Relaxed structures: Immm V3B4(001) on P-6m2 NbN(10-12)

2 cells of V3B4(001) on 1 of NbN(10-12), with [010] along [1-210]; the film is strained by −1.3% and −2.4% in the plane and +0.8% along its normal. The learned potential PET-MAD placed the film on the substrate, for up to three pairs of terminations. DFT then relaxed up to 6 Å on each side of the interface, with the rest of the substrate held and the rest of the film rigid, and the same atoms of each slab alone.

The interface (16 B, 10 N, 10 Nb and 12 V atoms), relaxed in r2SCAN+rVV10:
48
Lattice="2.9481 0 0 0 5.8588 0 0 0 38.4" pbc="T T F"
N 0.001 4.335 6.702
Nb 1.478 3.319 7.433
N 1.476 1.232 7.926
Nb 0.004 5.672 8.529
N 0.003 3.436 9.158
Nb 1.476 1.98 9.927
N 1.475 5.666 10.287
Nb 0.001 4.237 11.141
N 0 2.031 11.596
Nb 1.474 0.592 12.405
N 1.474 4.263 12.822
Nb 0 2.824 13.649
N 0 0.635 14.082
Nb 1.474 5.049 14.914
N 1.474 2.874 15.324
Nb 0 1.446 16.151
N 0 5.089 16.55
Nb 1.474 3.626 17.466
N 1.474 1.554 17.863
Nb 0 0.089 18.567
V 1.474 1.645 20.185
V 1.475 4.503 20.297
B 0.001 0.149 20.946
B 0.001 3.064 20.958
B 0.001 1.608 21.85
B 0.001 4.526 21.879
V 1.475 0.139 22.728
V 1.475 3.066 22.765
B 0.001 1.602 23.6
B 0.001 4.535 23.61
B 0.001 0.142 24.543
B 0.001 3.069 24.545
V 1.475 1.607 25.228
V 1.475 4.537 25.228
V 2.948 0.142 26.865
V 2.948 3.072 26.865
B 1.474 1.607 27.555
B 1.474 4.536 27.555
B 1.474 0.142 28.49
B 1.474 3.071 28.49
V 0.001 1.607 29.323
V 0.001 4.536 29.323
B 1.473 0.142 30.225
B 1.473 3.071 30.225
B 1.472 1.605 31.198
B 1.472 4.534 31.198
V 2.946 0.142 31.736
V 2.946 3.072 31.736

The strained slab of Immm V3B4(001) alone (16 B and 12 V atoms), relaxed in r2SCAN+rVV10:
28
Lattice="2.9481 0 0 0 5.8588 0 0 0 25.6" pbc="T T F"
V 1.474 1.657 7.056
V 1.474 4.586 7.056
B 0 0.192 7.672
B 0 3.121 7.672
B 0 1.657 8.598
B 0 4.586 8.598
V 1.474 0.192 9.497
V 1.474 3.121 9.497
B 0 1.657 10.351
B 0 4.586 10.351
B 0 0.192 11.286
B 0 3.121 11.286
V 1.474 1.657 11.979
V 1.474 4.586 11.979
V 2.947 0.192 13.616
V 2.947 3.121 13.616
B 1.474 1.656 14.306
B 1.474 4.586 14.306
B 1.473 0.191 15.241
B 1.473 3.121 15.241
V 0 1.657 16.074
V 0 4.586 16.074
B 1.473 0.192 16.976
B 1.473 3.121 16.976
B 1.472 1.655 17.949
B 1.472 4.584 17.949
V 2.946 0.192 18.487
V 2.946 3.122 18.487

The interface (16 B, 10 N, 10 Nb and 12 V atoms), relaxed in r2SCAN+rVV10:
48
Lattice="2.9481 0 0 0 5.8588 0 0 0 38.4" pbc="T T F"
Nb 1.474 3.188 6.973
N 1.482 1.202 7.434
Nb 0.006 5.653 8.079
N 0.001 3.451 8.61
Nb 1.477 1.998 9.429
N 1.476 5.657 9.82
Nb 0.002 4.234 10.654
N 0.001 2.033 11.104
Nb 1.476 0.583 11.924
N 1.474 4.263 12.341
Nb 0 2.817 13.176
N 0.001 0.633 13.588
Nb 1.474 5.043 14.425
N 1.474 2.87 14.847
Nb 0.001 1.425 15.681
N 0.001 5.106 16.04
Nb 1.475 3.64 16.98
N 1.475 1.464 17.305
Nb 0.001 0.052 18.127
N 0.001 3.886 18.462
V 1.475 4.104 19.888
V 1.475 1.275 19.986
B 0.001 5.649 20.64
B 0.001 2.697 20.704
B 0.001 1.234 21.587
B 0.001 4.176 21.571
V 1.475 2.709 22.482
V 1.475 5.629 22.453
B 0.001 1.236 23.323
B 0.001 4.173 23.317
B 0.001 2.705 24.259
B 0.001 5.631 24.262
V 1.475 1.24 24.947
V 1.475 4.169 24.947
V 0 2.704 26.584
V 0 5.634 26.584
B 1.474 1.239 27.274
B 1.474 4.169 27.274
B 1.474 2.704 28.209
B 1.474 5.633 28.209
V 0.001 1.24 29.042
V 0.001 4.169 29.042
B 1.474 2.704 29.944
B 1.474 5.633 29.944
B 1.473 1.238 30.917
B 1.473 4.167 30.917
V 2.946 2.704 31.455
V 2.946 5.634 31.455
